Relaxed surfaces of La2HfO5 (P21/c)

Miller indices refer to the conventional cell with roughly a = 9.4 Å, b = 5.9 Å, c = 8.2 Å, beta = 101.5°. A slab's termination, or an adsorbate's site, needn't be the most stable one. Unless it was free, the lattice is the bulk crystal's, which may come from another functional.

A (010) slab (8 Hf, 16 La and 40 O atoms), relaxed in r2SCAN:
64
Lattice="8.1996 0 0 -1.9025 9.2296 0 0 0 27.7422" pbc="T T F"
O 5.239 1.838 8.212
O 1.056 1.75 8.301
O 5.293 5.204 8.7
O 3.195 8.305 8.768
La 3.293 0.492 9.064
La 7.177 0.566 9.081
O 3.102 3.662 9.398
Hf 5.135 3.318 9.473
O -0.867 8.478 9.549
Hf 1.14 3.206 9.578
La 3.311 6.238 9.605
La -1.119 6.253 9.685
O 7.238 3.215 9.819
O 1.074 5.242 10.251
O 4.459 1.643 10.766
O 5.056 7.139 10.876
O 1.391 2.164 11.192
O 1.415 7.804 11.223
O 7.174 0.754 11.439
O 5.184 4.226 11.506
O -0.917 5.91 12.082
La -0.842 9.038 12.193
La 7.265 2.926 12.326
Hf 1.118 6.093 12.321
La 3.214 9.029 12.328
La 3.301 2.957 12.459
O 3.175 5.987 12.638
Hf 5.268 6.051 12.581
O 3.036 0.742 13.135
O 1.026 4.209 13.316
O 5.492 2.121 13.71
O 5.856 7.714 13.664
O 0.805 7.109 14.033
O 0.441 1.515 14.078
O 5.271 5.021 14.426
O 3.261 8.488 14.608
O 3.122 3.243 15.104
Hf 1.029 3.179 15.161
La 2.996 6.273 15.283
La 3.083 0.201 15.415
Hf 5.179 3.136 15.421
La -0.968 6.303 15.416
La 7.139 0.191 15.549
O 7.214 3.32 15.66
O 1.113 5.004 16.236
O -0.877 8.475 16.304
O 4.882 1.426 16.519
O 4.906 7.065 16.55
O 1.241 2.091 16.866
O 1.838 7.587 16.976
O 5.223 3.988 17.491
O -0.941 6.014 17.923
La 2.986 2.992 18.137
La 7.416 2.976 18.057
O 7.164 0.752 18.193
Hf 5.157 6.024 18.164
O 3.195 5.568 18.344
Hf 1.162 5.911 18.269
La -0.88 8.663 18.661
La 3.004 8.738 18.679
O 3.103 0.925 18.975
O 1.004 4.026 19.042
O 5.241 7.48 19.441
O 1.058 7.392 19.53

A (010) slab (8 Hf, 16 La and 40 O atoms), relaxed in r2SCAN:
64
Lattice="8.1996 0 0 -1.9025 9.2296 0 0 0 27.3271" pbc="T T F"
O 1.211 2.25 8.102
O 1.054 7.763 8.164
O 6.906 0.807 8.265
O 5.035 4.063 8.468
La 1.032 0.053 8.757
La 7.259 2.942 8.976
O -0.943 5.641 8.996
La 3.251 8.865 9.131
La 3.005 3.071 9.224
Hf 0.986 6.202 9.325
Hf 5.261 5.816 9.422
O 3.147 6.111 9.448
O 3.177 0.822 9.728
O 5.589 7.788 9.921
O 1.024 4.258 10.269
O 5.742 2.038 10.667
O 0.682 1.512 10.961
O 0.777 7.12 11.01
O 5.278 5.124 11.274
O 3.18 8.492 11.462
O 3.151 3.249 11.728
La 2.978 0.292 12.062
La 7.137 0.276 12.135
Hf 1.075 3.201 12.089
Hf 5.156 3.148 12.201
La 3.052 6.316 12.186
La -0.977 6.23 12.356
O 7.249 3.347 12.601
O -0.94 8.458 12.843
O 1.26 5 13.224
O 4.706 1.561 13.388
O 4.806 7.142 13.56
O 1.491 2.087 13.767
O 1.591 7.669 13.939
O 5.037 4.23 14.103
O 7.237 0.772 14.485
O -0.951 5.883 14.726
La 7.274 2.999 14.971
La 3.245 2.914 15.142
Hf 1.141 6.082 15.126
Hf 5.222 6.029 15.238
La -0.84 8.954 15.192
La 3.319 8.937 15.266
O 3.146 5.98 15.6
O 3.117 0.738 15.865
O 1.02 4.106 16.053
O 5.52 2.109 16.317
O 5.615 7.717 16.366
O 0.555 7.192 16.661
O 5.273 4.972 17.058
O 0.708 1.442 17.406
O 3.12 8.408 17.599
O 3.151 3.119 17.879
Hf 1.036 3.413 17.905
Hf 5.311 3.028 18.002
La 3.292 6.159 18.103
La 3.046 0.364 18.197
O 7.24 3.589 18.331
La -0.962 6.287 18.351
La 5.265 9.177 18.571
O 1.262 5.166 18.859
O -0.609 8.423 19.062
O 5.243 1.466 19.163
O 5.086 6.98 19.225

A (100) slab (8 Hf, 16 La and 40 O atoms), relaxed in r2SCAN:
64
Lattice="5.9473 0 0 0 8.1996 0 0 0 33.3697" pbc="T T F"
O 2.506 1.24 8.011
O 0.467 5.34 8.011
O 4.86 3.125 8.842
O 4.061 7.225 8.842
Hf 4.245 1.167 8.977
La 1.386 3.073 9.036
Hf 4.676 5.267 8.977
La 1.587 7.173 9.036
O 0.15 0.713 9.8
O 2.824 4.813 9.8
O 3.332 1.477 10.662
O 5.589 5.577 10.662
O 0.888 3.143 11.333
O 2.085 7.243 11.333
La 4.516 3.29 11.81
La 4.405 7.39 11.81
La 1.467 1.109 12.365
La 1.506 5.209 12.365
O 5.131 1.229 12.819
O 3.79 5.329 12.819
O 2.736 2.807 13.658
O 0.237 6.907 13.658
O 5.844 3.701 14.134
O 3.078 7.8 14.134
La 4.491 1.307 15.022
La 4.43 5.406 15.022
O 1.021 1.239 15.336
Hf 1.536 3.273 15.266
O 1.953 5.338 15.336
Hf 1.437 7.373 15.266
O 3.387 3.085 16.336
O 5.534 7.185 16.336
O 0.413 3.507 17.033
O 2.561 7.607 17.033
O 4.927 1.253 18.034
O 3.994 5.353 18.034
Hf 4.51 3.319 18.104
Hf 4.411 7.419 18.104
La 1.456 1.185 18.348
La 1.517 5.285 18.348
O 2.87 2.891 19.236
O 0.104 6.991 19.236
O 5.71 3.785 19.712
O 3.211 7.885 19.712
O 0.816 1.263 20.551
O 2.158 5.363 20.551
La 4.48 1.383 21.005
La 4.441 5.483 21.005
La 1.543 3.302 21.56
La 1.431 7.402 21.56
O 3.862 3.448 22.037
O 5.059 7.548 22.037
O 2.616 1.015 22.708
O 0.358 5.115 22.708
O 5.798 1.779 23.57
O 3.123 5.879 23.57
La 4.36 3.519 24.333
La 4.561 7.619 24.333
Hf 1.702 1.325 24.393
Hf 1.272 5.424 24.393
O 1.886 3.466 24.528
O 1.087 7.566 24.528
O 3.441 1.252 25.359
O 5.48 5.352 25.359

A (10-4) slab (24 Hf, 48 La and 120 O atoms), relaxed in r2SCAN:
192
Lattice="5.9473 0 0 0 36.9231 0 0 0 26.7604" pbc="T T F"
O 0.647 0.823 8.011
O 0.08 11.129 7.97
O 0.32 16.796 7.975
O 2.327 19.285 8.011
O 2.893 29.591 7.97
O 2.654 35.258 7.975
O 5.197 8.193 8.108
La 1.321 9.13 8.108
O 3.724 26.655 8.108
La 1.652 27.592 8.108
O 5.695 13.965 8.156
La 4.38 18.246 8.155
O 3.226 32.427 8.156
La 4.541 36.708 8.155
La 1.143 2.967 8.429
O 4.797 3.427 8.361
O 1.098 5.49 8.355
Hf 4.515 12.323 8.398
Hf 1.357 15.161 8.393
La 1.83 21.428 8.429
O 4.124 21.889 8.361
O 1.875 23.952 8.355
Hf 4.406 30.784 8.398
Hf 1.616 33.622 8.393
La 4.711 6.047 8.58
O 2.808 13.613 8.626
La 4.21 24.508 8.58
O 0.165 32.075 8.626
O 3.108 10.794 8.71
O 3.019 16.456 8.73
O 5.813 29.256 8.71
O 5.902 34.917 8.73
O 2.682 7.565 9.671
O 0.292 26.026 9.671
O 2.71 2.025 9.931
O 0.264 20.486 9.931
La 1.506 12.062 10.138
La 1.463 18.128 10.117
La 1.468 30.523 10.138
La 1.511 36.59 10.117
La 4.431 9.315 10.198
O 0.818 9.756 10.228
La 4.49 27.777 10.198
O 2.155 28.218 10.228
Hf 4.411 3.04 10.321
Hf 1.599 5.93 10.282
O 4.959 12.281 10.315
O 0.972 15.117 10.321
La 4.401 15.375 10.337
O 5.045 17.678 10.255
Hf 4.51 21.502 10.321
Hf 1.374 24.392 10.282
O 3.962 30.743 10.315
O 2.001 33.579 10.321
La 4.52 33.837 10.337
O 3.876 36.14 10.255
O 3.465 4.929 10.357
O 5.456 23.391 10.357
O 0.4 4.141 10.64
O 5.788 6.949 10.629
O 2.574 22.602 10.64
O 3.133 25.41 10.629
O 5.708 1.491 10.671
O 3.213 19.953 10.671
O 2.74 16.725 11.832
O 0.234 35.186 11.832
O 2.853 11.12 11.876
O 0.121 29.582 11.876
O 3.322 13.99 12.098
O 5.599 32.452 12.098
O 2.102 0.537 12.307
La 1.483 2.764 12.31
O 3.84 8.367 12.324
La 1.507 8.81 12.318
O 0.872 18.999 12.307
La 1.49 21.226 12.31
O 5.081 26.829 12.324
La 1.467 27.271 12.318
La 4.43 0.123 12.38
O 3.959 2.971 12.398
O 1.961 5.981 12.389
Hf 4.491 12.234 12.374
Hf 1.518 15.154 12.361
La 4.491 18.585 12.38
O 4.962 21.433 12.398
O 1.012 24.442 12.389
Hf 4.43 30.695 12.374
Hf 1.455 33.615 12.361
La 4.454 6.124 12.476
La 4.467 24.585 12.476
O 0.335 13.402 12.597
O 2.639 31.864 12.597
O 5.823 16.285 12.748
O 3.098 34.747 12.748
O 5.743 10.651 12.801
O 3.178 29.112 12.801
O 0.124 1.849 14.012
O 0.204 7.483 13.96
O 2.849 20.311 14.012
O 2.769 25.945 13.96
O 5.612 4.732 14.164
O 3.309 23.194 14.164
La 1.493 12.01 14.284
La 1.48 30.472 14.284
Hf 4.429 2.981 14.4
Hf 1.456 5.901 14.386
La 4.44 9.324 14.443
O 2.108 9.767 14.436
O 3.986 12.154 14.371
O 1.988 15.163 14.362
La 4.464 15.37 14.45
La 1.517 18.011 14.38
Hf 4.492 21.442 14.4
Hf 1.518 24.362 14.386
La 4.481 27.786 14.443
O 0.866 28.229 14.436
O 4.935 30.615 14.371
O 0.985 33.624 14.362
La 4.457 33.831 14.45
La 1.457 36.473 14.38
O 3.845 17.597 14.454
O 5.076 36.059 14.454
O 2.625 4.144 14.663
O 0.348 22.606 14.663
O 3.208 1.409 14.928
O 3.095 7.014 14.884
O 5.713 19.871 14.928
O 5.826 25.475 14.884
O 0.159 11.185 16.131
O 5.548 13.993 16.121
O 0.239 16.643 16.089
O 2.814 29.647 16.131
O 3.373 32.455 16.121
O 2.735 35.105 16.089
La 1.546 2.759 16.424
O 4.975 3.017 16.439
O 0.989 5.853 16.445
O 2.482 13.205 16.404
Hf 1.536 15.094 16.439
La 1.427 21.221 16.424
O 3.946 21.478 16.439
O 1.985 24.315 16.445
O 0.491 31.666 16.404
Hf 1.438 33.556 16.439
O 0.903 0.456 16.506
O 5.129 8.378 16.532
Hf 4.348 12.204 16.479
O 2.071 18.917 16.506
O 3.792 26.84 16.532
Hf 4.573 30.666 16.479
La 4.484 0.006 16.644
La 4.441 6.073 16.623
La 1.516 8.819 16.563
La 4.437 18.468 16.644
La 4.48 24.534 16.623
La 1.458 27.281 16.563
O 3.237 16.109 16.829
O 5.684 34.571 16.829
O 3.266 10.57 17.09
O 5.655 29.031 17.09
O 2.929 1.679 18.031
O 0.045 20.14 18.031
O 3.139 4.521 18.134
O 2.839 7.34 18.05
O 5.782 22.983 18.134
O 0.135 25.802 18.05
La 1.236 12.088 18.18
La 1.738 30.549 18.18
La 4.804 15.168 18.332
La 4.117 33.629 18.332
Hf 4.59 2.974 18.368
Hf 1.432 5.811 18.363
O 4.849 12.644 18.405
O 1.15 14.707 18.399
Hf 4.331 21.435 18.368
Hf 1.542 24.273 18.363
O 4.072 31.105 18.405
O 1.824 33.169 18.399
O 0.252 4.169 18.605
La 1.406 18.349 18.606
O 2.721 22.631 18.605
La 1.567 36.811 18.606
La 4.626 9.004 18.652
O 0.75 9.941 18.653
O 5.3 17.311 18.749
La 4.295 27.466 18.652
O 2.224 28.403 18.653
O 3.621 35.773 18.749
O 5.628 1.338 18.786
O 5.867 7.005 18.791
O 3.293 19.799 18.786
O 3.054 25.466 18.791

A (001) slab (8 Hf, 16 La and 40 O atoms), relaxed in r2SCAN:
64
Lattice="5.9473 0 0 0 9.4236 0 0 0 31.452" pbc="T T F"
O 4.941 6.353 7.841
O 2.626 3.803 7.907
Hf 4.397 4.547 8.223
La 1.681 1.571 8.546
O 3.753 0.725 8.738
O 5.824 3.292 8.771
La 4.357 7.987 9.391
O 2.085 7.295 9.619
La 1.512 4.891 9.995
O 3.966 4.945 10.102
O 0.392 0.237 10.339
O 2.212 2.591 10.452
La 4.526 2.045 10.646
Hf 1.482 8.182 11.311
O 5.565 7.104 11.421
O 3.151 9.367 11.523
O 0.191 4.246 11.847
Hf 4.463 5.401 12.105
O 2.691 6.559 12.186
La 1.553 1.995 12.709
O 5.179 1.54 12.827
O 3.282 3.887 12.832
O 1.042 8.587 13.394
La 4.511 8.798 13.41
La 1.524 5.553 14.041
O 5.014 5.823 14.053
O 0.924 3.364 14.524
O 2.818 1.05 14.61
La 4.567 2.96 14.702
O 3.411 7.873 15.43
Hf 1.571 9.002 15.368
O 5.903 0.786 15.572
O 2.929 5.008 15.88
O 0.437 7.345 16.022
Hf 4.545 6.216 16.084
La 1.594 2.834 16.75
O 5.792 4.744 16.842
O 3.898 2.43 16.928
La 4.497 0.241 17.411
O 2.04 9.395 17.399
La 1.537 6.42 18.042
O 4.016 6.631 18.058
O 0.309 1.907 18.62
O 2.206 4.254 18.625
La 4.527 3.799 18.743
Hf 1.489 0.393 19.347
O 5.664 8.659 19.265
O 3.164 1.548 19.605
O 0.178 5.851 19.929
O 2.591 8.114 20.031
Hf 4.455 7.035 20.141
La 1.552 3.749 20.806
O 5.186 3.203 21
O 3.365 5.557 21.113
O 0.992 0.849 21.35
La 4.486 0.903 21.457
O 5.058 7.923 21.833
La 1.384 7.231 22.061
O 2.85 2.502 22.681
O 0.779 5.069 22.714
La 4.655 4.223 22.906
Hf 1.423 1.247 23.229
O 5.599 1.991 23.545
O 1.967 8.864 23.611
